Relaxed point defects in CuLuO2 (P63/mmc)

Each is one defect in a periodic cell, named by the atoms that it adds and removes. Nearby atoms may have rearranged, and its site needn't be the most stable one. Unless it was free, the lattice is the bulk crystal's, which may come from another functional.

Cu in place of one Lu atom (Cu19Lu17O36, charge -1, atomic moments summing to 1 μB), loosely relaxed in r2SCAN:
72
Lattice="10.2813 0 0 5.1406 8.9039 0 0 0 11.3788" pbc="T T T"
Lu 10.283 5.907 0.038
Lu 6.843 5.972 0.041
Lu 13.72 5.971 0.04
Cu 5.139 8.844 0.043
Lu 8.526 8.89 0.004
Lu 12.031 8.889 0.004
O 10.283 1.775 0.962
O 3.436 1.97 1.041
O 6.849 1.969 1.04
O 5.141 4.937 1.048
O 8.564 4.903 1.041
O 12.001 4.903 1.041
O 10.279 7.896 1.037
O 6.872 7.911 1.059
O 13.682 7.906 1.061
Cu 10.283 1.813 2.779
Cu 6.842 1.97 2.85
Cu 10.281 7.908 2.846
Cu 3.443 1.971 2.85
Cu 5.142 4.948 2.868
Cu 8.549 4.94 2.851
Cu 12.016 4.94 2.85
Cu 6.844 7.923 2.854
Cu 13.715 7.919 2.855
O 10.28 1.971 4.606
O 3.441 1.975 4.667
O 6.84 1.975 4.667
O 5.14 4.958 4.693
O 8.555 4.958 4.67
O 12.006 4.958 4.67
O 6.859 7.887 4.673
O 10.281 7.909 4.665
O 13.703 7.887 4.675
Lu 5.141 2.967 5.71
Lu 8.573 2.961 5.661
Lu 11.99 2.962 5.661
Lu 3.428 5.937 5.741
Lu 6.854 5.936 5.74
Lu 10.281 5.932 5.692
Lu 5.141 8.897 5.658
Lu 8.564 8.897 5.693
Lu 11.998 8.897 5.693
O 1.699 0.991 6.681
O 5.141 0.982 6.722
O 8.583 0.991 6.682
O 3.413 3.939 6.729
O 6.87 3.939 6.729
O 10.282 3.941 6.71
O 8.58 6.926 6.734
O 11.982 6.926 6.734
O 5.142 6.945 6.773
Cu 1.726 0.978 8.501
Cu 5.141 0.978 8.544
Cu 8.557 0.973 8.502
Cu 10.282 3.93 8.536
Cu 3.406 3.938 8.55
Cu 6.876 3.937 8.55
Cu 8.578 6.908 8.553
Cu 11.984 6.908 8.552
Cu 5.142 7.074 8.603
O 1.791 0.993 10.294
O 8.496 0.986 10.296
O 5.14 0.976 10.356
O 10.283 3.932 10.357
O 3.427 3.962 10.362
O 6.859 3.962 10.362
O 8.575 6.893 10.366
O 11.989 6.894 10.365
O 5.142 7.062 10.422
Lu 1.699 2.882 11.362
Lu 8.588 2.88 11.361
Lu 5.143 2.956 11.369
